Relaxed structures from a DFT study of an O vacancy holding one H in amorphous InGaZnO4

They can include metastable forms and reference structures, such as a clean host or a free molecule. Learned potentials proposed many of the starting structures, and made any amorphous part.

A periodic cell (Ga24HIn24O95Zn24, charge +1), relaxed in HSE06:
168
Lattice="12.9229 0 0 0 12.9229 0 0 0 12.9229" pbc="T T T"
Ga 12.711 10.785 0.078
O 5.995 0.767 0.219
Ga 6.799 5 0.238
O 8.515 8.33 0.207
In 3.855 0.468 0.699
O 11.357 9.75 0.669
O 10.452 0.339 0.769
O 1.727 3.889 0.767
O 8.529 5.457 0.895
Ga 9.5 6.996 1.113
O 6.547 10.722 1.195
Ga 3.481 4.247 1.283
O 4.874 8.187 1.313
O 3.402 11.016 1.307
In 6.906 8.68 1.449
O 0.391 11.851 1.39
Ga 0.202 0.761 1.531
H 8.397 2.177 1.47
Zn 6.672 1.898 1.625
O 12.009 2.292 1.645
O 6.28 3.926 1.715
Ga 1.803 6.917 1.843
In 9.214 3.781 1.87
In 12.885 4.258 1.908
O 2.001 0.944 2.011
O 3.329 5.936 2.192
Ga 5.078 11.139 2.171
Zn 2.062 11.801 2.456
O 4.765 12.89 2.509
Ga 10.361 12.851 2.546
O 10.413 7.572 2.576
Zn 10.94 9.472 2.575
O 2.258 8.514 2.654
O 0.443 6.162 2.822
O 3.714 3.394 2.91
O 10.976 4.401 2.867
O 7.296 7.386 2.937
Ga 4.082 8.393 2.931
O 9.956 11.176 3.013
O 12.124 0.383 3.292
O 9.624 1.285 3.548
O 4.884 9.962 3.523
O 6.505 1.89 3.63
Ga 6.665 3.776 3.601
Zn 11.222 6.26 3.695
In 2.235 2.255 3.753
O 8.452 4.173 3.801
In 11.375 2.412 3.871
O 0.435 3.227 3.857
Zn 3.922 5.161 3.892
O 12.316 9.816 4.039
Zn 1.326 9.381 4.135
O 1.712 11.335 4.239
Zn 5.074 0.69 4.3
Ga 6.379 6.789 4.355
O 4.608 7.463 4.417
O 5.756 5.05 4.475
Zn 9.1 11.27 4.725
In 12.586 11.861 4.674
Zn 8.092 1.316 4.753
Zn 0.985 6.353 4.787
O 7.876 9.814 4.784
O 3.291 1.077 4.952
Zn 5.961 10.197 5.087
O 2.737 5.55 5.401
O 12.192 5.7 5.399
O 10.287 7.821 5.462
Zn 9.171 4.021 5.616
O 1.586 8.052 5.551
O 5.08 12.075 5.57
Ga 8.57 8.42 5.73
Zn 11.398 9.367 5.694
O 11.052 2.957 5.869
Zn 12.857 3.91 5.928
O 7.167 7.233 5.949
Zn 3.43 7.413 5.928
O 10.842 11.507 5.928
In 2.83 12.251 5.937
O 8.122 12.568 5.855
O 7.77 2.749 5.999
O 1.74 3.082 6.359
O 0.62 12.806 6.363
Zn 10.895 6.374 6.723
Ga 2.882 4.437 6.855
O 2.498 10.459 6.854
Zn 6.455 11.996 6.93
O 5.858 9.882 7.016
Zn 1.232 9.064 7.196
O 9.636 4.961 7.284
O 4.542 3.841 7.378
O 12.339 9.66 7.37
O 8.651 8.877 7.55
In 9.341 12.348 7.561
In 1.033 1.623 7.74
Ga 7.669 2.217 7.697
O 4.07 7.789 7.731
Zn 4.072 9.894 7.693
In 12.385 11.717 7.802
O 2.927 0.645 7.877
O 6.26 1.026 7.92
In 6.62 8.121 7.87
O 9.279 1.423 8.131
In 10.872 2.745 8.084
O 12.791 3.503 8.095
In 4.448 2.009 8.322
O 2.225 5.474 8.268
O 11.293 7.246 8.367
O 12.101 0.873 8.513
Zn 5.843 4.695 8.671
In 10.386 9.139 8.677
O 7.572 11.772 8.663
O 6.996 6.261 8.844
O 10.539 11.253 8.795
O 7.531 3.619 8.892
Ga 8.696 5.132 8.878
Ga 2.919 7.058 8.96
O 1.395 8.175 9.081
Zn 0.789 4.618 9.285
O 3.897 10.785 9.405
O 0.855 11.689 9.491
Ga 12.627 7.453 9.555
Ga 6.469 -0.001 9.688
O 10.174 3.767 9.825
O 6.371 8.829 9.925
In 2.874 12.581 9.853
O 4.755 3.586 10.025
O 4.744 0.798 10.053
O 1.525 1.453 10.133
Zn 8.006 10.585 10.229
Zn 0.689 9.96 10.308
O 11.929 8.942 10.408
O 9.091 8.965 10.405
In 12.607 0.376 10.518
O 12.805 5.911 10.507
O 9.076 5.982 10.479
O 3.751 6.536 10.507
Ga 5.113 10.038 10.528
O 7.382 1.204 10.72
In 8.773 2.673 10.938
In 7.624 7.389 10.906
O 6.224 11.452 10.947
O 1.915 4.316 10.98
Ga 3.74 4.747 10.966
O 10.558 1.14 11.209
In 5.623 2.207 11.531
In 10.73 5.161 11.532
O 11.819 11.67 11.626
O 4.064 9.275 11.828
O 7.097 3.639 11.942
O 8.718 11.43 11.921
In 1.766 2.459 12.014
In 10.404 8.881 12.008
O 3.024 12.3 11.961
Ga 10.17 12.412 12.044
Ga 0.913 5.517 12.12
O 1.218 9.968 12.177
O 6.337 6.645 12.358
O 0.077 1.318 12.494
In 4.221 7.218 12.53
Ga 2.916 10.531 12.53
O 10.745 6.924 12.63
O 3.737 2.307 12.656
O 9.988 3.369 12.654
O 4.315 4.995 12.708
Zn 7.006 12.011 12.702
O 12.388 4.633 12.768
Ga 11.176 1.975 12.878
O 1.883 6.852 12.912

A periodic cell (Ga24HIn24O95Zn24, charge +1), relaxed in r2SCAN:
168
Lattice="12.9229 0 0 0 12.9229 0 0 0 12.9229" pbc="T T T"
Ga 11.173 1.913 0.054
O 8.568 8.334 0.132
O 5.948 0.769 0.216
Ga 7.055 4.985 0.186
Ga 12.665 10.856 0.24
O 8.868 5.516 0.637
In 3.882 0.457 0.741
O 1.618 3.964 0.709
O 11.203 9.895 0.69
O 10.513 0.248 0.792
Ga 9.713 7.117 1.062
Ga 3.376 4.219 1.242
In 6.828 8.195 1.248
O 6.591 10.419 1.214
O 4.751 8.241 1.297
O 3.43 11.086 1.314
H 7.395 10.842 1.56
O 0.301 11.842 1.623
Ga 0.212 0.769 1.691
O 12.04 2.31 1.698
O 6.955 3.838 1.667
Ga 1.748 6.951 1.838
O 2.106 0.894 1.947
In 12.827 4.341 1.948
Zn 6.893 0.679 2
In 9.182 3.861 1.974
O 3.272 5.933 2.182
Ga 5.069 10.955 2.19
Ga 9.303 12.92 2.217
Zn 2.071 11.804 2.528
O 5.107 12.748 2.504
O 10.397 7.721 2.616
Zn 10.839 9.659 2.605
O 2.244 8.534 2.661
O 3.647 3.335 2.843
O 0.373 6.262 2.823
O 10.952 4.514 2.919
O 7.267 7.119 2.876
Ga 4.05 8.289 2.984
O 10.119 11.488 3.129
O 9.558 1.59 3.298
Ga 6.717 3.647 3.546
O 12.796 0.759 3.62
O 4.847 9.869 3.595
O 6.539 1.789 3.674
In 2.115 2.201 3.797
Zn 11.094 6.34 3.797
In 11.438 2.383 3.861
O 0.479 3.457 3.874
O 8.441 4.273 3.908
Zn 3.845 5.062 3.865
O 12.255 9.824 4.049
Zn 1.307 9.374 4.162
Ga 6.369 6.601 4.343
O 1.678 11.277 4.269
Zn 5.101 0.626 4.363
O 5.694 4.88 4.371
O 4.61 7.335 4.429
In 12.471 11.915 4.577
O 7.972 9.809 4.731
O 3.282 0.955 4.835
Zn 8.19 1.33 4.756
Zn 0.962 6.309 4.756
Zn 9.2 11.297 4.813
Zn 6.033 10.161 5.081
O 2.713 5.521 5.392
O 10.28 7.628 5.426
O 12.191 5.699 5.456
O 1.545 8.02 5.55
Zn 9.244 4.002 5.631
Zn 11.554 9.04 5.631
O 5.101 12.014 5.599
Ga 8.582 8.353 5.67
O 11.052 2.94 5.862
Zn 12.879 3.909 5.912
O 7.176 7.159 5.89
Zn 3.399 7.379 5.927
O 8.146 12.612 5.869
O 7.827 2.735 6.014
O 10.851 11.743 6.001
In 2.781 12.204 5.951
O 1.777 3.015 6.306
O 0.659 12.773 6.386
Ga 2.898 4.391 6.833
Zn 10.929 6.256 6.82
O 2.508 10.386 6.866
Zn 6.492 11.979 6.919
O 5.907 9.828 6.995
Zn 1.226 9.028 7.241
O 4.584 3.832 7.349
O 12.289 9.611 7.297
O 9.688 4.829 7.406
O 8.659 8.795 7.487
In 9.397 12.442 7.597
In 1.013 1.597 7.706
Ga 7.656 2.233 7.707
O 4.123 7.733 7.707
Zn 4.116 9.868 7.653
In 12.361 11.703 7.737
In 6.607 8.042 7.837
O 2.942 0.631 7.867
O 6.245 1.038 7.942
In 10.856 2.826 8.108
O 12.806 3.533 8.053
O 9.252 1.482 8.284
O 2.288 5.38 8.291
In 4.418 2.029 8.358
O 11.293 7.216 8.402
O 12.051 0.903 8.488
In 10.392 9.128 8.604
O 7.582 11.795 8.632
Zn 5.824 4.685 8.69
O 10.549 11.246 8.826
O 7.496 3.589 8.944
O 7.002 6.225 8.863
Ga 2.938 7.007 8.927
Ga 8.688 5.08 8.978
O 1.41 8.076 9
Zn 0.778 4.618 9.292
O 3.966 10.822 9.344
O 0.835 11.725 9.462
Ga 6.411 0.001 9.64
Ga 12.66 7.447 9.579
In 2.869 12.57 9.836
O 6.328 8.793 9.918
O 4.729 3.581 10.032
O 10.158 3.785 9.96
O 4.736 0.823 10.104
O 1.525 1.466 10.115
Zn 8.005 10.591 10.158
O 9.077 8.992 10.334
O 11.923 8.962 10.364
In 12.591 0.431 10.491
O 12.82 5.9 10.516
O 9.043 6.02 10.537
O 3.765 6.527 10.505
Ga 5.096 10.03 10.524
Zn 0.433 10.203 10.498
O 7.376 1.064 10.849
In 7.617 7.444 10.92
O 6.245 11.433 10.908
In 8.799 2.553 10.95
O 1.877 4.28 10.988
Ga 3.688 4.732 10.963
O 10.577 1.12 11.214
In 5.606 2.269 11.608
O 11.895 11.632 11.619
In 10.563 5.18 11.715
O 7.123 3.713 11.786
O 4.014 9.286 11.822
In 10.407 8.992 11.938
O 8.759 11.413 11.888
In 1.738 2.412 12.034
O 2.989 12.305 11.952
Ga 0.83 5.459 12.141
Ga 10.239 12.375 12.051
O 1.15 10.001 12.312
Zn 7.174 12.425 12.357
O 0.064 1.263 12.538
O 6.387 6.684 12.522
In 4.064 7.194 12.546
Ga 2.877 10.55 12.538
O 10.95 7.076 12.591
O 3.711 2.351 12.72
O 4.278 4.998 12.711
O 12.254 4.584 12.782
O 9.803 3.138 12.882
O 1.813 6.847 12.9

A periodic cell (Ga24HIn24O95Zn24, charge +1), relaxed in HSE06:
168
Lattice="12.9229 0 0 0 12.9229 0 0 0 12.9229" pbc="T T T"
Ga 11.181 1.907 0.055
O 5.924 0.77 0.195
Ga 7.091 4.984 0.183
O 8.597 8.359 0.206
Ga 12.675 10.841 0.214
O 8.897 5.511 0.649
In 3.869 0.46 0.719
O 1.614 3.962 0.715
O 11.222 9.879 0.663
O 10.524 0.247 0.787
Ga 9.721 7.124 1.089
Ga 3.359 4.253 1.249
In 6.829 8.194 1.232
O 6.586 10.421 1.217
O 4.76 8.199 1.284
O 3.433 11.083 1.304
H 7.391 10.829 1.565
O 0.325 11.838 1.576
Ga 0.2 0.751 1.692
O 12.051 2.299 1.692
O 6.989 3.852 1.671
Ga 1.74 6.949 1.848
O 2.098 0.893 1.943
In 12.833 4.32 1.949
Zn 6.866 0.72 1.984
In 9.197 3.861 1.987
O 3.26 5.939 2.201
Ga 5.069 10.973 2.181
Ga 9.287 12.921 2.188
Zn 2.067 11.798 2.516
O 5.081 12.764 2.486
O 10.439 7.709 2.629
Zn 10.839 9.668 2.585
O 2.245 8.53 2.659
O 3.645 3.35 2.831
O 0.383 6.235 2.832
O 10.97 4.487 2.917
O 7.258 7.145 2.873
Ga 4.054 8.288 2.967
O 10.014 11.443 3.07
O 9.561 1.578 3.29
Ga 6.738 3.657 3.548
O 12.74 0.714 3.599
O 4.855 9.868 3.567
O 6.525 1.806 3.675
In 2.138 2.199 3.752
Zn 11.142 6.326 3.789
In 11.437 2.359 3.853
O 0.485 3.408 3.865
O 8.462 4.259 3.912
Zn 3.859 5.065 3.875
O 12.255 9.86 4.051
Zn 1.303 9.38 4.155
Ga 6.371 6.621 4.337
O 1.693 11.287 4.27
Zn 5.082 0.631 4.352
O 5.713 4.896 4.354
O 4.61 7.346 4.42
In 12.514 11.918 4.632
Zn 8.184 1.333 4.744
O 3.263 0.97 4.842
Zn 0.971 6.308 4.776
O 7.963 9.805 4.77
Zn 9.183 11.3 4.788
Zn 6.016 10.15 5.078
O 2.723 5.512 5.405
O 12.199 5.689 5.464
O 10.285 7.659 5.452
O 1.549 8.028 5.545
Zn 9.259 3.977 5.642
Zn 11.535 9.095 5.638
O 5.092 12.021 5.593
Ga 8.582 8.354 5.691
O 11.063 2.916 5.854
Zn 12.87 3.885 5.91
O 7.168 7.168 5.893
Zn 3.401 7.379 5.921
O 8.148 12.612 5.861
O 7.83 2.73 6.012
O 10.853 11.732 5.991
In 2.787 12.213 5.953
O 1.758 3.025 6.351
O 0.661 12.766 6.41
Zn 10.928 6.271 6.821
Ga 2.888 4.391 6.852
O 2.521 10.402 6.856
Zn 6.493 11.983 6.907
O 5.894 9.825 6.994
Zn 1.231 9.048 7.234
O 12.299 9.635 7.304
O 4.566 3.826 7.373
O 9.709 4.822 7.417
O 8.651 8.78 7.511
In 9.39 12.433 7.576
In 1.014 1.594 7.726
Ga 7.663 2.228 7.701
O 4.099 7.736 7.712
Zn 4.109 9.869 7.676
In 6.604 8.051 7.829
In 12.352 11.708 7.76
O 2.942 0.646 7.879
O 6.248 1.045 7.943
In 10.856 2.812 8.118
O 12.789 3.51 8.086
O 9.265 1.472 8.242
O 2.278 5.39 8.298
In 4.427 2.025 8.361
O 11.298 7.241 8.399
O 12.062 0.891 8.506
In 10.377 9.124 8.621
O 7.585 11.804 8.626
Zn 5.832 4.683 8.696
O 10.526 11.232 8.8
O 7.493 3.595 8.918
O 7.007 6.24 8.873
Ga 2.922 7.014 8.933
Ga 8.714 5.047 8.992
O 1.402 8.089 9.001
Zn 0.77 4.624 9.294
O 3.954 10.824 9.364
O 0.837 11.731 9.465
Ga 6.424 0.008 9.637
Ga 12.654 7.464 9.583
In 2.872 12.578 9.838
O 6.305 8.785 9.903
O 4.73 3.589 10.05
O 10.13 3.766 9.967
O 4.746 0.825 10.093
O 1.532 1.461 10.126
Zn 8.02 10.604 10.162
O 9.054 8.973 10.352
O 11.904 8.969 10.372
In 12.608 0.437 10.501
O 12.839 5.923 10.511
O 9.043 6.001 10.546
O 3.747 6.527 10.51
Ga 5.1 10.034 10.525
Zn 0.433 10.197 10.486
O 7.378 1.075 10.845
In 7.583 7.404 10.847
O 6.254 11.431 10.896
In 8.804 2.542 10.989
O 1.871 4.283 10.999
Ga 3.678 4.733 10.973
O 10.581 1.125 11.221
In 5.601 2.266 11.6
O 11.909 11.651 11.612
O 7.129 3.694 11.801
In 10.532 5.173 11.761
O 4.028 9.29 11.828
In 10.386 8.963 11.946
O 8.771 11.434 11.875
O 3.004 12.301 11.945
In 1.735 2.424 12.034
Ga 10.254 12.377 12.048
Ga 0.818 5.473 12.136
O 1.165 10 12.291
Zn 7.172 12.425 12.352
O 0.068 1.283 12.524
O 6.427 6.676 12.502
In 4.05 7.2 12.534
Ga 2.885 10.551 12.53
O 10.937 7.067 12.597
O 3.701 2.341 12.697
O 4.259 5.019 12.716
O 12.252 4.6 12.786
O 9.815 3.137 12.894
O 1.809 6.841 12.914

A periodic cell (Ga24HIn24O95Zn24, charge +1), relaxed in r2SCAN:
168
Lattice="12.9229 0 0 0 12.9229 0 0 0 12.9229" pbc="T T T"
O 8.438 8.349 0.102
O 5.996 0.741 0.216
Ga 6.872 4.956 0.189
Ga 12.668 10.794 0.207
In 3.848 0.221 0.642
O 1.657 3.889 0.708
O 11.218 9.838 0.705
O 10.451 0.298 0.753
O 8.595 5.486 0.791
Ga 9.455 7.075 1.097
O 6.611 10.812 1.053
Ga 3.405 4.209 1.206
O 4.804 8.213 1.274
O 3.395 11.087 1.289
In 6.815 8.772 1.353
Ga 0.18 0.765 1.572
O 0.284 11.839 1.553
O 12.024 2.322 1.656
O 6.8 3.698 1.75
Ga 1.862 6.978 1.842
Zn 6.08 1.785 1.869
In 9.147 3.828 1.937
In 12.858 4.337 1.923
O 1.98 0.906 2.009
O 3.31 5.874 2.139
Ga 10.267 0.02 2.544
O 4.854 0.189 2.52
Zn 2.076 11.733 2.471
O 10.343 7.63 2.584
O 2.267 8.621 2.624
Zn 10.843 9.522 2.604
Ga 5.975 11.613 2.572
O 3.826 3.322 2.781
O 0.475 6.235 2.798
O 7.3 7.431 2.799
Ga 4.102 8.778 2.848
O 10.963 4.476 2.893
O 9.998 11.272 3.114
O 9.458 1.569 3.244
O 12.003 0.459 3.356
O 5.157 10.177 3.414
H 7.192 12.163 3.441
In 2.262 2.244 3.669
O 6.437 1.97 3.815
In 11.377 2.482 3.845
O 0.485 3.289 3.828
Ga 6.764 3.805 3.752
Zn 3.893 5.109 3.804
Zn 11.047 6.298 3.794
O 8.516 4.329 3.901
O 12.253 9.773 4.056
Ga 6.322 6.908 4.215
Zn 1.297 9.374 4.155
O 1.641 11.322 4.246
O 5.725 5.152 4.317
O 4.614 7.737 4.335
Zn 5.043 0.718 4.467
Zn 8.089 1.283 4.719
Zn 0.986 6.31 4.736
In 12.495 11.851 4.656
O 8.005 9.742 4.802
Zn 9.119 11.275 4.821
O 3.236 1.096 4.97
Zn 6.051 10.045 5.084
O 2.788 5.553 5.344
O 12.219 5.652 5.415
O 10.309 7.562 5.424
O 1.529 8.018 5.537
Zn 11.563 8.992 5.649
Zn 9.278 3.997 5.657
Ga 8.618 8.29 5.709
O 5.005 12.083 5.654
O 7.127 7.203 5.848
Zn 3.432 7.452 5.824
O 11.066 2.944 5.857
Zn 12.904 3.887 5.926
In 2.773 12.239 5.946
O 8.124 12.62 5.88
O 7.831 2.762 5.984
O 10.819 11.718 6.002
O 1.757 3.077 6.35
O 0.618 12.805 6.348
Ga 2.926 4.424 6.805
Zn 10.993 6.219 6.823
O 2.487 10.384 6.799
Zn 6.457 11.969 6.9
O 5.912 9.848 6.981
Zn 1.23 9.023 7.241
O 4.592 3.793 7.294
O 12.293 9.611 7.296
O 9.709 4.83 7.416
O 8.685 8.692 7.526
Zn 4.1 9.87 7.594
In 9.381 12.421 7.595
In 1.008 1.623 7.727
Ga 7.663 2.226 7.683
O 4.121 7.741 7.652
In 12.336 11.707 7.74
In 6.589 8.039 7.829
O 2.902 0.611 7.852
O 6.262 1.031 7.907
O 12.788 3.542 8.083
O 9.265 1.478 8.225
In 10.856 2.819 8.153
In 4.421 1.978 8.303
O 2.297 5.399 8.262
O 11.345 7.201 8.389
O 12.051 0.894 8.489
Zn 5.811 4.637 8.64
In 10.402 9.102 8.637
O 7.579 11.76 8.607
O 6.961 6.182 8.762
O 10.537 11.228 8.83
O 7.527 3.58 8.937
Ga 8.617 5.142 8.908
Ga 2.971 7.014 8.903
O 1.434 8.082 9.002
Zn 0.814 4.622 9.286
O 3.962 10.777 9.29
O 0.81 11.691 9.435
Ga 12.691 7.451 9.583
Ga 6.444 12.891 9.642
In 2.858 12.511 9.787
O 6.325 8.76 9.897
O 4.725 0.75 10.041
O 4.725 3.519 9.98
O 10.225 3.745 10.003
O 1.509 1.446 10.09
Zn 8.007 10.57 10.143
O 9.072 8.958 10.337
O 11.905 8.928 10.394
In 12.585 0.403 10.49
O 12.826 5.899 10.53
O 9.003 5.982 10.502
O 3.791 6.49 10.471
Ga 5.081 10.001 10.493
Zn 0.433 10.172 10.487
O 7.374 1.098 10.765
In 8.746 2.609 10.946
Ga 3.737 4.704 10.926
O 6.236 11.4 10.886
O 1.914 4.271 10.979
In 7.613 7.444 10.985
O 10.566 1.127 11.212
In 5.59 2.15 11.542
In 10.669 5.212 11.576
O 11.876 11.631 11.627
O 3.99 9.232 11.762
O 8.776 11.359 11.846
O 7.056 3.626 11.865
O 2.925 12.194 11.861
In 1.774 2.379 12
In 10.344 8.976 11.983
Ga 10.2 12.378 12.018
Ga 0.899 5.455 12.144
O 1.13 9.915 12.287
O 6.305 6.607 12.393
O 0.059 1.275 12.511
In 4.186 7.178 12.51
O 10.732 7.015 12.626
Ga 2.866 10.457 12.574
Zn 7.063 12.072 12.569
O 3.714 2.177 12.7
O 4.35 4.887 12.681
O 12.301 4.625 12.779
Ga 11.156 1.958 12.916
O 9.805 3.207 12.868
O 1.903 6.818 12.897

A periodic cell (Ga24HIn24O95Zn24, charge +1), relaxed in HSE06:
168
Lattice="12.9229 0 0 0 12.9229 0 0 0 12.9229" pbc="T T T"
Ga 11.151 1.939 0.017
O 9.721 3.073 0.042
O 8.437 8.342 0.1
O 5.996 0.74 0.196
Ga 6.891 4.957 0.197
Ga 12.691 10.792 0.208
In 3.855 0.23 0.619
O 1.633 3.92 0.685
O 11.244 9.827 0.691
O 10.533 0.25 0.78
O 8.601 5.484 0.807
Ga 9.48 7.062 1.061
O 6.612 10.789 1.081
Ga 3.367 4.262 1.218
O 4.823 8.192 1.269
O 3.403 11.117 1.272
In 6.827 8.758 1.364
O 0.306 11.837 1.544
Ga 0.183 0.756 1.557
O 12.037 2.313 1.661
O 6.793 3.702 1.744
Ga 1.836 6.989 1.834
Zn 6.105 1.772 1.853
In 9.155 3.831 1.944
In 12.837 4.331 1.915
O 1.98 0.912 1.991
O 3.285 5.901 2.158
O 4.853 0.19 2.496
O 10.364 7.616 2.546
Zn 2.092 11.753 2.472
Ga 10.294 0 2.563
O 2.269 8.622 2.611
Zn 10.853 9.52 2.595
Ga 5.922 11.583 2.578
O 3.775 3.351 2.774
O 0.461 6.227 2.79
O 7.294 7.456 2.828
Ga 4.106 8.728 2.847
O 10.965 4.459 2.898
O 9.977 11.255 3.104
O 9.485 1.53 3.273
O 12.023 0.445 3.367
O 5.11 10.155 3.431
H 7.128 12.122 3.484
In 2.249 2.236 3.641
Ga 6.766 3.796 3.731
O 6.436 1.966 3.801
In 11.388 2.466 3.843
O 0.484 3.277 3.815
Zn 3.894 5.121 3.815
Zn 11.063 6.296 3.778
O 8.521 4.288 3.895
Zn 1.3 9.385 4.139
O 12.257 9.793 4.057
Ga 6.321 6.899 4.228
O 1.645 11.334 4.247
O 5.735 5.142 4.302
O 4.601 7.692 4.328
Zn 5.024 0.72 4.448
Zn 8.09 1.287 4.72
Zn 0.982 6.307 4.736
In 12.515 11.859 4.678
O 8.004 9.748 4.838
Zn 9.118 11.276 4.815
O 3.209 1.092 4.946
Zn 6.055 10.067 5.085
O 2.776 5.536 5.357
O 12.218 5.655 5.423
O 10.309 7.584 5.42
O 1.529 8.024 5.521
Zn 11.561 9.02 5.649
Zn 9.286 3.957 5.662
Ga 8.614 8.287 5.719
O 4.998 12.101 5.662
O 11.067 2.932 5.849
Zn 3.421 7.439 5.827
Zn 12.876 3.877 5.937
O 7.12 7.213 5.853
In 2.773 12.247 5.946
O 8.136 12.62 5.884
O 7.82 2.755 5.99
O 10.833 11.719 6.003
O 1.72 3.069 6.386
O 0.618 12.793 6.371
Ga 2.901 4.404 6.812
Zn 10.98 6.233 6.82
O 2.5 10.401 6.799
Zn 6.464 11.997 6.899
O 5.911 9.857 6.987
Zn 1.239 9.038 7.223
O 4.557 3.76 7.299
O 12.301 9.621 7.299
O 9.706 4.832 7.426
O 8.691 8.658 7.542
Zn 4.1 9.877 7.61
In 9.391 12.434 7.583
In 0.996 1.61 7.745
Ga 7.669 2.231 7.692
O 4.104 7.75 7.651
In 6.589 8.061 7.831
In 12.335 11.705 7.755
O 2.897 0.617 7.863
O 6.267 1.039 7.914
O 12.764 3.533 8.109
O 9.281 1.486 8.193
In 10.848 2.825 8.2
In 4.423 1.96 8.307
O 2.3 5.394 8.269
O 11.351 7.215 8.389
O 12.054 0.887 8.508
Zn 5.779 4.617 8.625
In 10.399 9.1 8.64
O 7.599 11.788 8.614
O 6.905 6.181 8.695
Ga 8.537 5.193 8.837
O 10.525 11.217 8.804
O 7.522 3.601 8.916
Ga 2.972 7.012 8.9
O 1.439 8.075 8.983
Zn 0.819 4.618 9.285
O 3.972 10.774 9.311
O 0.812 11.701 9.438
Ga 12.705 7.472 9.567
Ga 6.467 12.908 9.652
In 2.865 12.506 9.783
O 6.337 8.74 9.91
O 4.738 0.747 10.034
O 4.703 3.521 9.988
O 1.506 1.441 10.094
O 10.272 3.7 10.084
Zn 8.048 10.612 10.152
O 8.997 6 10.427
O 11.913 8.934 10.388
O 9.085 8.982 10.35
In 12.592 0.41 10.502
O 12.817 5.913 10.523
O 3.772 6.49 10.476
Ga 5.108 10.001 10.496
Zn 0.432 10.187 10.497
O 7.38 1.15 10.743
Ga 3.72 4.707 10.934
O 6.262 11.402 10.882
In 8.748 2.644 11.024
O 1.897 4.268 10.981
In 7.64 7.462 11.01
O 10.588 1.113 11.24
In 10.755 5.301 11.421
In 5.588 2.152 11.529
O 11.897 11.626 11.627
O 4.021 9.24 11.774
O 2.948 12.192 11.844
O 7.034 3.638 11.865
O 8.792 11.382 11.868
In 1.779 2.376 11.99
In 10.358 8.998 11.977
Ga 10.229 12.375 12.043
Ga 0.894 5.432 12.167
O 1.153 9.925 12.285
O 6.316 6.59 12.376
O 0.074 1.287 12.513
In 4.202 7.182 12.497
O 10.709 7.029 12.558
Ga 2.888 10.466 12.566
Zn 7.056 12.043 12.592
O 3.709 2.165 12.67
O 4.309 4.913 12.687
O 12.256 4.651 12.772
O 1.884 6.813 12.898
